Relaxed structures: Pmmm KAuO2(001) on P63/mmc MoTe2(0001)

4 cells of KAuO2(001) on 4 of MoTe2(0001), with [100] along [1-100]; the film is strained by +1.5% and +0.8% in the plane and −0.6% along its normal. The learned potential PET-MAD placed the film on the substrate, for up to three pairs of terminations. DFT then relaxed up to 6 Å on each side of the interface, with the rest of the substrate held and the rest of the film rigid, and the same atoms of each slab alone.

The interface (16 Au, 16 K, 16 Mo, 32 O and 32 Te atoms), relaxed in r2SCAN+rVV10:
112
Lattice="0 6.1415 0 -7.0916 0 0 0 0 64" pbc="T T F"
Te -5.324 1.024 6.782
Te -1.778 1.024 6.782
Te -3.551 4.094 6.782
Te -0.005 4.094 6.782
Mo -3.553 2.048 8.572
Mo -0.007 2.048 8.572
Mo -5.326 5.119 8.572
Mo -1.78 5.119 8.572
Te -5.325 1.024 10.366
Te -1.779 1.024 10.366
Te -3.552 4.094 10.366
Te -0.006 4.094 10.366
Te -3.546 2.047 13.844
Te 0 2.047 13.844
Te -5.319 5.118 13.844
Te -1.773 5.118 13.844
Mo -5.319 1.024 15.639
Mo -1.773 1.024 15.639
Mo -3.546 4.094 15.639
Mo 0 4.094 15.639
Te -3.546 2.047 17.434
Te 0 2.047 17.434
Te -5.319 5.118 17.434
Te -1.773 5.118 17.434
Te -5.319 1.024 20.963
Te -1.773 1.024 20.963
Te -3.546 4.094 20.963
Te 0 4.094 20.963
Mo -3.546 2.047 22.759
Mo 0 2.047 22.759
Mo -5.319 5.118 22.759
Mo -1.773 5.118 22.759
Te -5.319 1.024 24.554
Te -1.773 1.024 24.554
Te -3.546 4.094 24.554
Te 0 4.094 24.554
Te -7.077 2.047 28.032
Te -3.53 2.048 28.029
Te -5.306 5.116 28.027
Te -1.755 5.116 28.027
Mo -5.303 1.018 29.823
Mo -1.758 1.017 29.823
Mo -7.076 4.097 29.829
Mo -3.53 4.102 29.823
Te -7.076 2.035 31.605
Te -3.53 2.057 31.599
Te -5.299 5.119 31.617
Te -1.76 5.118 31.617
K -7.019 3.667 34.84
K -3.472 0.536 34.852
O -5.248 2.1 36.11
O -1.697 2.101 36.111
O -5.248 5.17 36.113
O -1.697 5.171 36.113
Au -5.285 0.565 37.411
Au -1.658 0.566 37.412
Au -5.208 3.634 37.411
Au -1.735 3.635 37.411
O -5.243 2.1 38.723
O -1.696 2.101 38.723
O -5.243 5.171 38.722
O -1.696 5.171 38.722
K -7.015 0.566 40.282
K -3.469 0.566 40.282
K -7.015 3.636 40.282
K -3.469 3.636 40.282
O -5.242 2.099 41.847
O -1.696 2.099 41.847
O -5.242 5.17 41.847
O -1.696 5.17 41.847
Au -5.242 0.564 43.169
Au -1.696 0.564 43.169
Au -5.242 3.634 43.169
Au -1.696 3.634 43.169
O -5.242 2.101 44.491
O -1.697 2.101 44.491
O -5.242 5.172 44.491
O -1.697 5.172 44.491
K -7.015 0.566 46.056
K -3.469 0.566 46.056
K -7.015 3.636 46.056
K -3.469 3.636 46.056
O -5.242 2.099 47.62
O -1.696 2.099 47.62
O -5.242 5.17 47.62
O -1.696 5.17 47.62
Au -5.242 0.564 48.942
Au -1.696 0.564 48.942
Au -5.242 3.634 48.942
Au -1.696 3.634 48.942
O -5.242 2.101 50.264
O -1.697 2.101 50.264
O -5.242 5.172 50.264
O -1.697 5.172 50.264
K -7.015 0.566 51.829
K -3.469 0.566 51.829
K -7.015 3.636 51.829
K -3.469 3.636 51.829
O -5.247 2.099 53.394
O -1.701 2.098 53.395
O -5.247 5.169 53.395
O -1.701 5.169 53.394
Au -5.188 0.564 54.713
Au -1.751 0.564 54.712
Au -5.297 3.635 54.712
Au -1.642 3.635 54.713
O -5.24 2.101 56.026
O -1.698 2.099 56.025
O -5.244 5.17 56.025
O -1.695 5.172 56.026
K -7.017 0.568 57.239
K -3.471 3.639 57.239

The strained slab of Pmmm KAuO2(001) alone (16 Au, 16 K and 32 O atoms), relaxed in r2SCAN+rVV10:
64
Lattice="0 6.1415 0 -7.0916 0 0 0 0 35.84" pbc="T T F"
K -3.465 0.566 6.774
K -7.011 3.637 6.774
O -5.238 2.101 7.956
O -1.692 2.101 7.955
O -5.238 5.172 7.955
O -1.692 5.172 7.956
Au -5.284 0.566 9.268
Au -1.647 0.566 9.269
Au -5.193 3.637 9.269
Au -1.739 3.636 9.268
O -5.24 2.101 10.581
O -1.694 2.101 10.582
O -5.24 5.172 10.582
O -1.694 5.172 10.581
K -7.012 0.567 12.147
K -3.466 0.567 12.147
K -7.012 3.637 12.147
K -3.466 3.637 12.147
O -5.238 2.1 13.712
O -1.692 2.1 13.712
O -5.238 5.171 13.712
O -1.692 5.171 13.712
Au -5.239 0.565 15.034
Au -1.693 0.565 15.034
Au -5.239 3.635 15.034
Au -1.693 3.635 15.034
O -5.239 2.102 16.356
O -1.693 2.102 16.356
O -5.239 5.173 16.356
O -1.693 5.173 16.356
K -7.012 0.567 17.92
K -3.466 0.567 17.92
K -7.012 3.637 17.92
K -3.466 3.637 17.92
O -5.238 2.1 19.485
O -1.692 2.1 19.485
O -5.238 5.171 19.485
O -1.692 5.171 19.485
Au -5.239 0.565 20.807
Au -1.693 0.565 20.807
Au -5.239 3.635 20.807
Au -1.693 3.635 20.807
O -5.239 2.102 22.129
O -1.693 2.102 22.129
O -5.239 5.173 22.129
O -1.693 5.173 22.129
K -7.012 0.567 23.693
K -3.466 0.567 23.693
K -7.012 3.637 23.693
K -3.466 3.637 23.693
O -5.243 2.1 25.259
O -1.698 2.099 25.259
O -5.244 5.17 25.259
O -1.698 5.17 25.259
Au -5.185 0.565 26.578
Au -1.748 0.565 26.577
Au -5.293 3.636 26.577
Au -1.639 3.636 26.578
O -5.237 2.103 27.89
O -1.694 2.101 27.89
O -5.24 5.171 27.89
O -1.691 5.173 27.89
K -7.013 0.569 29.103
K -3.467 3.64 29.103
